Relaxed structures: Cmc21 HfGeTe4(010) on F-43m ZnSe(110)

1 cell of HfGeTe4(010) on 2 of ZnSe(110), with [100] along [1-10]; the film is strained by +2.3% and +0.3% in the plane and −1.0% along its normal. The learned potential PET-MAD placed the film on the substrate, for up to three pairs of terminations. DFT then relaxed up to 6 Å on each side of the interface, with the rest of the substrate held and the rest of the film rigid, and the same atoms of each slab alone.

The interface (6 Ge, 6 Hf, 20 Se, 24 Te and 20 Zn atoms), relaxed in r2SCAN+rVV10:
76
Lattice="3.9914 0 0 0 11.2894 0 0 0 57.6" pbc="T T F"
Se 3.988 4.357 6.992
Se 3.988 10.001 6.992
Zn 1.991 3.236 7.625
Zn 1.991 8.88 7.625
Zn 0.001 5.633 9.061
Zn 0.001 11.277 9.061
Se 1.995 1.408 9.162
Se 1.995 7.052 9.162
Se 0.001 4.252 11.117
Se 0.001 9.897 11.117
Zn 1.997 2.833 11.161
Zn 1.997 8.478 11.161
Zn 0 0 13.131
Se 1.996 1.411 13.131
Zn 0 5.645 13.131
Se 1.996 7.056 13.131
Zn 1.996 2.822 15.126
Se 0 4.234 15.126
Zn 1.996 8.467 15.126
Se 0 9.878 15.126
Zn 0 0 17.122
Se 1.996 1.411 17.122
Zn 0 5.645 17.122
Se 1.996 7.056 17.122
Zn 1.996 2.822 19.118
Se 0 4.234 19.118
Zn 1.996 8.467 19.118
Se 0 9.878 19.118
Zn 0.002 0.005 21.088
Se 1.997 1.422 21.125
Zn 0.001 5.665 21.089
Se 1.997 7.074 21.127
Zn 1.998 2.838 23.145
Se 0.002 4.246 23.082
Se 0.001 9.847 23.074
Zn 1.997 8.409 23.202
Zn 0.004 0.38 24.589
Zn 0 5.915 24.83
Se 2 1.527 25.207
Se 1.996 7.169 25.265
Te 3.984 4.082 27.256
Te 3.985 6.438 28.65
Te 1.987 1.337 28.916
Hf 1.988 4.383 29.467
Te 1.988 9.145 30.557
Ge 3.982 0.89 30.655
Te 3.984 3.505 31.444
Ge 1.989 6.534 31.357
Hf 3.983 10.026 32.545
Te 3.985 6.971 33.101
Te 1.984 0.811 33.392
Te 1.99 9.699 34.71
Te 1.985 4.055 35.33
Te 1.988 6.458 36.647
Te 3.982 1.319 36.944
Hf 3.983 4.362 37.487
Te 3.983 9.14 38.586
Ge 1.985 0.902 38.691
Ge 3.984 6.55 39.371
Te 1.988 3.494 39.476
Hf 1.989 10.009 40.573
Te 1.989 6.971 41.119
Te 3.98 0.811 41.411
Te 3.986 9.699 42.729
Te 3.981 4.055 43.349
Te 3.984 6.458 44.666
Te 1.986 1.319 44.962
Hf 1.987 4.362 45.506
Te 1.99 9.132 46.558
Ge 3.98 0.898 46.703
Ge 1.991 6.535 47.368
Te 3.984 3.485 47.498
Hf 3.987 10.019 48.548
Te 3.986 6.955 49.117
Te 1.99 0.788 49.452
Te 1.995 9.622 50.666

The strained slab of Cmc21 HfGeTe4(010) alone (6 Ge, 6 Hf and 24 Te atoms), relaxed in r2SCAN+rVV10:
36
Lattice="3.9914 0 0 0 11.2894 0 0 0 38.4" pbc="T T F"
Te 3.986 3.988 7.532
Te 3.986 6.429 8.757
Te 1.988 1.336 9.087
Hf 1.99 4.378 9.663
Te 1.988 9.144 10.733
Ge 3.983 0.886 10.832
Ge 1.99 6.539 11.527
Te 3.986 3.487 11.647
Hf 3.983 10.021 12.72
Te 3.985 6.97 13.27
Te 1.984 0.81 13.562
Te 1.99 9.698 14.88
Te 1.986 4.054 15.5
Te 1.988 6.457 16.817
Te 3.982 1.318 17.113
Hf 3.983 4.361 17.657
Te 3.983 9.139 18.756
Ge 1.985 0.901 18.861
Ge 3.984 6.549 19.541
Te 1.988 3.493 19.646
Hf 1.989 10.008 20.743
Te 1.989 6.97 21.289
Te 3.98 0.81 21.58
Te 3.986 9.698 22.898
Te 3.981 4.054 23.518
Te 3.984 6.457 24.835
Te 1.986 1.318 25.132
Hf 1.987 4.361 25.675
Te 1.99 9.132 26.728
Ge 3.98 0.897 26.872
Ge 1.991 6.534 27.538
Te 3.984 3.484 27.668
Hf 3.987 10.018 28.717
Te 3.986 6.954 29.286
Te 1.99 0.787 29.622
Te 1.995 9.621 30.835
